Relaxed structures: Im-3m Nb(110) on R-3c LaAlO3(10-14)

11 cells of Nb(110) on 2 of LaAlO3(10-14), with [1-13] along [1-210]; the film is strained by −2.1% and −2.2% in the plane and +3.6% along its normal. The learned potential PET-MAD placed the film on the substrate, for up to three pairs of terminations. DFT then relaxed up to 6 Å on each side of the interface, with the rest of the substrate held and the rest of the film rigid, and the same atoms of each slab alone.

The interface (Al28La28Nb55O84), relaxed in r2SCAN+rVV10:
195
Lattice="5.3496 0 0 0 15.1165 0 0 0 43.2" pbc="T T F"
O 1.676 3.75 6.94
O 3.669 7.53 6.942
O 1.676 11.308 6.94
O 3.669 15.088 6.942
O 0.037 1.844 7.914
La 2.666 1.843 7.89
La 2.683 5.625 7.89
O 5.315 5.625 7.912
O 0.037 9.402 7.914
La 2.666 9.402 7.89
La 2.683 13.183 7.89
O 5.315 13.184 7.912
Al 0.211 3.741 8.031
Al 5.137 7.52 8.032
Al 0.211 11.3 8.031
Al 5.137 15.078 8.032
O 3.907 3.704 9.041
O 1.441 7.483 9.046
O 3.907 11.263 9.041
O 1.441 15.041 9.046
O 4.159 0.001 9.542
O 1.188 3.781 9.54
O 4.159 7.56 9.542
O 1.188 11.339 9.54
La 0.007 1.851 10.645
O 2.598 1.855 10.618
Al 2.676 3.744 10.623
O 2.753 5.633 10.619
La 5.341 5.63 10.645
Al 2.672 7.523 10.624
La 0.007 9.409 10.645
O 2.598 9.413 10.618
Al 2.676 11.302 10.623
O 2.753 13.191 10.619
La 5.341 13.188 10.645
Al 2.672 15.082 10.624
O 4.128 3.674 11.837
O 1.222 7.453 11.838
O 4.128 11.232 11.837
O 1.222 15.011 11.838
O 3.88 0.045 12.105
O 1.469 3.824 12.105
O 3.88 7.603 12.105
O 1.469 11.382 12.105
O 0.15 1.861 13.299
La 2.675 1.861 13.299
Al 0 3.75 13.299
La 2.675 5.64 13.299
O 5.199 5.64 13.299
Al 0 7.529 13.299
O 0.15 9.419 13.299
La 2.675 9.419 13.299
Al 0 11.309 13.299
La 2.675 13.198 13.299
O 5.199 13.198 13.299
Al 0 15.088 13.299
O 3.937 3.647 14.559
O 1.413 7.427 14.559
O 3.937 11.206 14.559
O 1.413 14.985 14.559
O 4.087 0.081 14.709
O 1.262 3.861 14.709
O 4.087 7.64 14.709
O 1.262 11.419 14.709
La 0 1.868 15.969
O 2.524 1.868 15.969
Al 2.675 3.758 15.969
La 0 5.647 15.969
O 2.825 5.647 15.969
Al 2.675 7.537 15.969
La 0 9.426 15.969
O 2.524 9.426 15.969
Al 2.675 11.316 15.969
La 0 13.205 15.969
O 2.825 13.205 15.969
Al 2.675 15.095 15.969
O 4.087 3.655 17.229
O 1.262 7.434 17.229
O 4.087 11.213 17.229
O 1.262 14.992 17.229
O 3.937 0.088 17.379
O 1.413 3.868 17.379
O 3.937 7.647 17.379
O 1.413 11.426 17.379
O 0.15 1.875 18.639
La 2.675 1.875 18.639
Al 0 3.765 18.639
La 2.675 5.654 18.639
O 5.199 5.654 18.639
Al 0 7.544 18.639
O 0.15 9.434 18.639
La 2.675 9.434 18.639
Al 0 11.323 18.639
La 2.675 13.213 18.639
O 5.199 13.213 18.639
Al 0 15.102 18.639
O 3.931 3.677 19.898
O 1.419 7.468 19.897
O 3.911 11.224 19.862
O 1.425 15.027 19.882
O 4.11 0.082 20.074
O 1.246 3.848 20.077
O 4.101 7.635 20.077
O 1.235 11.403 20.078
O 2.77 13.224 21.244
O 2.581 1.878 21.307
La 5.349 1.894 21.333
Al 2.675 3.77 21.317
La 5.331 5.638 21.331
O 2.782 5.654 21.282
Al 2.671 7.541 21.314
La 0.007 9.441 21.294
O 2.579 9.44 21.326
Al 2.689 11.338 21.29
La 0.016 13.25 21.298
Al 2.675 15.106 21.3
O 4.146 11.347 22.484
O 1.264 15.049 22.55
O 4.077 3.722 22.582
O 1.258 7.441 22.567
O 1.406 3.843 22.785
O 3.897 7.597 22.795
O 1.485 11.411 22.783
O 3.936 15.111 22.781
O 0.075 9.46 23.81
O 0.049 1.864 23.895
Al 0.033 7.57 23.94
Al 5.339 11.34 23.906
La 2.754 13.219 23.931
La 2.651 1.868 23.956
La 2.631 5.657 23.966
O 5.203 5.676 23.996
La 2.685 9.472 23.969
O 0.032 13.219 24.031
Al 0.066 15.11 24.005
Al 5.288 3.753 24.052
O 3.938 11.273 25.117
O 3.674 3.733 25.248
O 1.595 14.988 25.231
O 1.283 7.658 25.355
Nb 0.414 13.44 26.596
Nb 1.77 3.793 26.843
Nb 4.658 5.089 26.754
Nb 5.233 10.593 26.795
Nb 3.345 14.778 26.823
Nb 1.025 1.085 26.932
Nb 4.094 2.373 26.942
Nb 4.946 7.871 26.884
Nb 2.773 11.857 26.864
Nb 2.164 6.508 26.991
Nb 2.386 9.147 26.997
Nb 4.926 0.29 29.229
Nb 3.078 4.422 29.246
Nb 1.062 8.553 29.25
Nb 3.923 9.953 29.242
Nb 1.447 11.322 29.244
Nb 4.388 12.696 29.166
Nb 1.968 14.05 29.188
Nb 2.541 1.676 29.256
Nb 0.141 3.059 29.25
Nb 0.626 5.788 29.262
Nb 3.546 7.166 29.277
Nb 1.062 0.996 31.638
Nb 3.98 2.37 31.638
Nb 1.548 3.744 31.638
Nb 4.466 5.119 31.638
Nb 2.034 6.493 31.638
Nb 4.952 7.867 31.638
Nb 2.521 9.241 31.638
Nb 0.089 10.615 31.638
Nb 3.007 11.99 31.638
Nb 0.575 13.364 31.638
Nb 3.493 14.738 31.638
Nb 4.949 0.311 34.053
Nb 2.518 1.685 34.053
Nb 0.086 3.059 34.053
Nb 3.004 4.433 34.053
Nb 0.572 5.808 34.053
Nb 3.49 7.182 34.053
Nb 1.059 8.556 34.053
Nb 3.977 9.93 34.053
Nb 1.545 11.305 34.053
Nb 4.463 12.679 34.053
Nb 2.031 14.053 34.053
Nb 1.055 0.994 36.344
Nb 3.973 2.368 36.344
Nb 1.542 3.743 36.344
Nb 4.459 5.117 36.344
Nb 2.028 6.491 36.344
Nb 4.946 7.865 36.344
Nb 2.514 9.239 36.344
Nb 0.082 10.614 36.344
Nb 3 11.988 36.344
Nb 0.569 13.362 36.344
Nb 3.487 14.736 36.344

The strained slab of Im-3m Nb(110) alone (Nb55), relaxed in r2SCAN+rVV10:
55
Lattice="5.3496 0 0 0 15.1165 0 0 0 23.04" pbc="T T F"
Nb 1.058 0.971 6.797
Nb 3.974 2.348 6.797
Nb 1.544 3.72 6.797
Nb 4.462 5.094 6.796
Nb 2.03 6.469 6.797
Nb 4.948 7.842 6.797
Nb 2.517 9.218 6.797
Nb 0.085 10.591 6.797
Nb 3.003 11.964 6.797
Nb 0.571 13.34 6.797
Nb 3.489 14.713 6.797
Nb 4.952 0.286 9.113
Nb 2.521 1.66 9.114
Nb 0.089 3.034 9.113
Nb 3.007 4.409 9.114
Nb 0.575 5.783 9.113
Nb 3.493 7.157 9.113
Nb 1.062 8.531 9.113
Nb 3.98 9.905 9.114
Nb 1.548 11.279 9.114
Nb 4.466 12.654 9.113
Nb 2.034 14.028 9.113
Nb 1.066 0.975 11.517
Nb 3.984 2.349 11.517
Nb 1.552 3.723 11.517
Nb 4.47 5.098 11.517
Nb 2.038 6.472 11.517
Nb 4.956 7.846 11.517
Nb 2.525 9.22 11.517
Nb 0.093 10.594 11.517
Nb 3.011 11.969 11.517
Nb 0.579 13.343 11.517
Nb 3.497 14.717 11.517
Nb 4.953 0.29 13.932
Nb 2.522 1.664 13.932
Nb 0.09 3.038 13.932
Nb 3.008 4.412 13.932
Nb 0.576 5.787 13.932
Nb 3.494 7.161 13.932
Nb 1.063 8.535 13.932
Nb 3.981 9.909 13.932
Nb 1.549 11.284 13.932
Nb 4.467 12.658 13.932
Nb 2.035 14.032 13.932
Nb 1.059 0.973 16.223
Nb 3.977 2.347 16.223
Nb 1.545 3.721 16.223
Nb 4.463 5.096 16.223
Nb 2.032 6.47 16.223
Nb 4.95 7.844 16.223
Nb 2.518 9.218 16.223
Nb 0.086 10.593 16.223
Nb 3.005 11.967 16.223
Nb 0.573 13.341 16.223
Nb 3.491 14.715 16.223

The interface (Al28La28Nb55O84), relaxed in r2SCAN+rVV10:
195
Lattice="5.3496 0 0 0 15.1165 0 0 0 43.2" pbc="T T F"
O 3.652 3.746 6.931
O 1.693 7.523 6.929
O 3.652 11.305 6.931
O 1.693 15.081 6.929
O 0.055 1.879 7.892
La 2.665 1.887 7.896
La 2.684 5.663 7.895
O 5.296 5.656 7.894
O 0.055 9.438 7.892
La 2.665 9.445 7.896
La 2.684 13.222 7.895
O 5.296 13.215 7.894
Al 5.129 3.759 8.016
Al 0.22 7.539 8.015
Al 5.129 11.318 8.016
Al 0.22 15.097 8.015
O 3.93 0.034 9.073
O 1.417 3.813 9.079
O 3.93 7.592 9.073
O 1.417 11.371 9.079
O 4.14 3.696 9.505
O 1.208 7.476 9.504
O 4.14 11.254 9.505
O 1.208 15.035 9.504
La 0.002 1.863 10.644
O 2.571 1.865 10.622
Al 2.689 3.753 10.628
O 2.78 5.645 10.62
La 5.347 5.641 10.645
Al 2.66 7.532 10.627
La 0.002 9.421 10.644
O 2.571 9.423 10.622
Al 2.689 11.311 10.628
O 2.78 13.204 10.62
La 5.347 13.2 10.645
Al 2.66 15.09 10.627
O 4.055 0.058 11.917
O 1.296 3.838 11.92
O 4.055 7.617 11.917
O 1.296 11.396 11.92
O 3.959 3.661 12.027
O 1.392 7.439 12.029
O 3.959 11.219 12.027
O 1.392 14.997 12.029
O 0.15 1.861 13.303
La 2.675 1.861 13.303
Al 0 3.75 13.303
La 2.675 5.64 13.303
O 5.199 5.64 13.303
Al 0 7.529 13.303
O 0.15 9.419 13.303
La 2.675 9.419 13.303
Al 0 11.309 13.303
La 2.675 13.198 13.303
O 5.199 13.198 13.303
Al 0 15.088 13.303
O 3.937 3.647 14.562
O 1.413 7.427 14.562
O 3.937 11.206 14.562
O 1.413 14.985 14.562
O 4.087 0.081 14.712
O 1.262 3.861 14.712
O 4.087 7.64 14.712
O 1.262 11.419 14.712
La 0 1.868 15.972
O 2.524 1.868 15.972
Al 2.675 3.758 15.972
La 0 5.647 15.972
O 2.825 5.647 15.972
Al 2.675 7.537 15.972
La 0 9.426 15.972
O 2.524 9.426 15.972
Al 2.675 11.316 15.972
La 0 13.205 15.972
O 2.825 13.205 15.972
Al 2.675 15.095 15.972
O 4.087 3.655 17.232
O 1.262 7.434 17.232
O 4.087 11.213 17.232
O 1.262 14.992 17.232
O 3.937 0.088 17.382
O 1.413 3.868 17.382
O 3.937 7.647 17.382
O 1.413 11.426 17.382
O 0.15 1.875 18.642
La 2.675 1.875 18.642
Al 0 3.765 18.642
La 2.675 5.654 18.642
O 5.199 5.654 18.642
Al 0 7.544 18.642
O 0.15 9.434 18.642
La 2.675 9.434 18.642
Al 0 11.323 18.642
La 2.675 13.213 18.642
O 5.199 13.213 18.642
Al 0 15.102 18.642
O 4.046 0.077 20.012
O 3.992 3.677 19.971
O 1.305 3.868 20.009
O 1.348 7.442 19.972
O 4.035 7.629 19.99
O 4.012 11.24 19.978
O 1.332 11.439 19.967
O 1.361 15 19.967
O 2.562 9.427 21.241
La 0.011 1.904 21.338
O 2.549 1.88 21.281
Al 2.656 3.767 21.32
La 0.003 5.653 21.34
O 2.782 5.657 21.316
Al 2.692 7.548 21.303
La 5.334 9.415 21.305
Al 2.647 11.314 21.291
La 0 13.219 21.296
O 2.79 13.211 21.333
Al 2.693 15.113 21.317
O 1.256 11.318 22.549
O 4.027 0.112 22.641
O 4.037 7.624 22.612
O 3.994 3.678 22.723
O 1.324 3.823 22.651
O 1.367 7.541 22.727
O 3.916 11.223 22.728
O 1.386 15.043 22.725
O 5.253 13.192 23.812
O 5.288 5.676 23.899
La 2.598 9.436 23.929
Al 0.018 11.316 23.918
O 0.161 1.858 24.01
La 2.709 1.892 23.967
La 2.698 5.675 23.961
Al 5.277 7.549 24.017
O 5.332 9.439 24.045
La 2.661 13.181 23.958
Al 5.303 15.082 23.95
Al 0.065 3.787 24.064
O 1.403 11.399 25.15
O 1.681 3.817 25.283
O 3.759 7.683 25.262
O 4.076 14.988 25.389
Nb 4.934 9.225 26.611
Nb 0.699 2.458 26.769
Nb 3.581 3.757 26.84
Nb 2.003 7.885 26.826
Nb 0.107 12.072 26.807
Nb 4.324 6.462 26.947
Nb 2.578 10.808 26.872
Nb 0.413 14.795 26.892
Nb 3.195 1.046 27
Nb 1.258 5.179 26.957
Nb 2.959 13.525 26.994
Nb 0.426 7.262 29.239
Nb 3.384 8.617 29.196
Nb 0.963 9.972 29.175
Nb 1.809 0.387 29.287
Nb 4.73 1.762 29.272
Nb 2.277 3.128 29.255
Nb 5.211 4.491 29.261
Nb 2.811 5.874 29.268
Nb 3.904 11.348 29.252
Nb 1.429 12.716 29.251
Nb 4.291 14.115 29.256
Nb 3.321 1.059 31.646
Nb 0.889 2.434 31.646
Nb 3.807 3.808 31.646
Nb 1.375 5.182 31.646
Nb 4.293 6.556 31.646
Nb 1.862 7.93 31.646
Nb 4.78 9.305 31.646
Nb 2.348 10.679 31.646
Nb 5.266 12.053 31.646
Nb 2.834 13.427 31.646
Nb 0.403 14.802 31.646
Nb 1.859 0.374 34.061
Nb 4.777 1.748 34.061
Nb 2.345 3.123 34.061
Nb 5.263 4.497 34.061
Nb 2.832 5.871 34.061
Nb 0.4 7.245 34.061
Nb 3.318 8.62 34.061
Nb 0.886 9.994 34.061
Nb 3.804 11.368 34.061
Nb 1.373 12.742 34.061
Nb 4.29 14.117 34.061
Nb 3.314 1.058 36.352
Nb 0.883 2.432 36.352
Nb 3.8 3.806 36.352
Nb 1.369 5.18 36.352
Nb 4.287 6.554 36.352
Nb 1.855 7.929 36.352
Nb 4.773 9.303 36.352
Nb 2.341 10.677 36.352
Nb 5.26 12.051 36.352
Nb 2.828 13.426 36.352
Nb 0.396 14.8 36.352

The interface (Al28La28Nb55O84), relaxed in r2SCAN+rVV10:
195
Lattice="5.3496 0 0 0 15.1165 0 0 0 43.2" pbc="T T F"
O 4.331 3.742 6.886
O 4.316 7.544 6.93
O 4.331 11.3 6.886
O 4.316 15.102 6.93
O 2.484 1.871 7.794
O 2.484 9.429 7.794
La 5.292 1.87 7.887
O 2.603 5.635 7.854
La 5.268 5.641 7.851
La 5.292 9.429 7.887
O 2.603 13.194 7.854
La 5.268 13.2 7.851
Al 2.841 3.738 7.976
Al 2.821 7.549 7.999
Al 2.841 11.296 7.976
Al 2.821 15.107 7.999
O 1.249 7.492 9.075
O 1.249 15.05 9.075
O 1.307 3.794 9.152
O 1.307 11.352 9.152
O 3.935 3.668 9.402
O 3.935 11.227 9.402
O 3.873 0.053 9.469
O 3.873 7.611 9.469
O 0.126 1.863 10.612
La 2.646 1.879 10.637
Al 5.344 3.751 10.593
La 2.647 5.626 10.59
O 5.26 5.645 10.573
Al 0.007 7.535 10.591
O 0.126 9.421 10.612
La 2.646 9.438 10.637
Al 5.344 11.309 10.593
La 2.647 13.185 10.59
O 5.26 13.204 10.573
Al 0.007 15.094 10.591
O 1.434 7.44 11.834
O 1.434 14.999 11.834
O 4.011 3.67 11.947
O 1.331 3.849 11.936
O 4.011 11.229 11.947
O 1.331 11.407 11.936
O 4.123 0.06 12.054
O 4.123 7.618 12.054
La 0 1.868 13.268
O 2.524 1.868 13.268
Al 2.675 3.758 13.268
La 0 5.647 13.268
O 2.825 5.647 13.268
Al 2.675 7.537 13.268
La 0 9.426 13.268
O 2.524 9.426 13.268
Al 2.675 11.316 13.268
La 0 13.205 13.268
O 2.825 13.205 13.268
Al 2.675 15.095 13.268
O 4.087 3.655 14.527
O 1.262 7.434 14.527
O 4.087 11.213 14.527
O 1.262 14.992 14.527
O 3.937 0.088 14.677
O 1.413 3.868 14.677
O 3.937 7.647 14.677
O 1.413 11.426 14.677
O 0.15 1.875 15.937
La 2.675 1.875 15.937
Al 0 3.765 15.937
La 2.675 5.654 15.937
O 5.199 5.654 15.937
Al 0 7.544 15.937
O 0.15 9.434 15.937
La 2.675 9.434 15.937
Al 0 11.323 15.937
La 2.675 13.213 15.937
O 5.199 13.213 15.937
Al 0 15.102 15.937
O 3.937 3.662 17.197
O 1.413 7.441 17.197
O 3.937 11.22 17.197
O 1.413 14.999 17.197
O 4.087 0.096 17.347
O 1.262 3.875 17.347
O 4.087 7.654 17.347
O 1.262 11.433 17.347
La 0 1.882 18.607
O 2.524 1.882 18.607
Al 2.675 3.772 18.607
La 0 5.662 18.607
O 2.825 5.662 18.607
Al 2.675 7.551 18.607
La 0 9.441 18.607
O 2.524 9.441 18.607
Al 2.675 11.33 18.607
La 0 13.22 18.607
O 2.825 13.22 18.607
Al 2.675 15.109 18.607
O 4.148 3.713 19.797
O 1.297 7.469 19.912
O 4.074 11.259 19.883
O 1.279 15.002 19.894
O 3.945 0.057 20.014
O 3.956 7.628 19.996
O 1.416 11.428 20.024
O 1.457 3.867 20.069
O 0.104 1.887 21.227
O 0.097 9.445 21.203
Al 5.342 0.005 21.281
La 2.651 1.877 21.276
Al 5.328 3.78 21.273
La 2.675 5.692 21.288
O 5.286 5.684 21.311
Al 5.341 7.571 21.283
La 2.678 9.441 21.285
Al 0.007 11.31 21.275
La 2.671 13.223 21.269
O 5.271 13.206 21.302
O 3.798 3.702 22.358
O 4.035 7.663 22.639
O 3.982 11.242 22.58
O 1.347 15.081 22.617
O 4.073 0.065 22.679
O 1.351 7.641 22.679
O 1.279 11.274 22.73
O 1.145 3.799 22.815
O 2.646 13.211 23.747
O 2.695 5.69 23.809
O 2.571 1.863 23.915
La 5.345 1.899 23.948
Al 2.698 3.777 23.882
La 0.035 9.431 23.949
La 0.007 13.209 23.887
Al 2.714 15.097 23.915
La 0.001 5.7 24.004
Al 2.74 7.557 23.976
Al 2.729 11.356 23.953
O 2.729 9.48 24.132
O 4.225 3.773 24.843
O 4.117 7.597 25.314
O 4.048 11.606 25.365
O 3.787 14.868 25.433
Nb 2.812 9.094 26.613
Nb 4.121 3.658 26.847
Nb 0.443 7.783 26.849
Nb 0.008 10.649 26.885
Nb 2.38 11.937 26.865
Nb 4.886 13.313 26.929
Nb 2.072 14.644 26.903
Nb 1.684 2.289 27
Nb 3.387 6.381 26.987
Nb 4.651 0.889 27.056
Nb 1.118 4.979 27.094
Nb 4.38 8.478 29.239
Nb 1.489 9.826 29.232
Nb 0.634 0.198 29.336
Nb 3.051 1.595 29.326
Nb 0.135 2.943 29.343
Nb 2.548 4.363 29.332
Nb 4.942 5.731 29.315
Nb 1.994 7.133 29.304
Nb 3.932 11.199 29.262
Nb 1.032 12.565 29.29
Nb 3.515 13.945 29.286
Nb 4.462 0.908 31.698
Nb 1.543 2.282 31.698
Nb 3.975 3.656 31.698
Nb 1.057 5.031 31.698
Nb 3.489 6.405 31.698
Nb 0.571 7.779 31.698
Nb 3.002 9.153 31.698
Nb 0.085 10.528 31.698
Nb 2.516 11.902 31.698
Nb 4.948 13.276 31.698
Nb 2.03 14.65 31.698
Nb 0.568 0.219 34.113
Nb 3 1.593 34.113
Nb 0.082 2.967 34.113
Nb 2.513 4.342 34.113
Nb 4.945 5.716 34.113
Nb 2.027 7.09 34.113
Nb 4.458 8.464 34.113
Nb 1.541 9.838 34.113
Nb 3.972 11.213 34.113
Nb 1.054 12.587 34.113
Nb 3.486 13.961 34.113
Nb 4.455 0.91 36.404
Nb 1.537 2.284 36.404
Nb 3.969 3.658 36.404
Nb 1.051 5.032 36.404
Nb 3.482 6.407 36.404
Nb 0.564 7.781 36.404
Nb 2.996 9.155 36.404
Nb 0.078 10.53 36.404
Nb 2.51 11.904 36.404
Nb 4.941 13.278 36.404
Nb 2.023 14.652 36.404
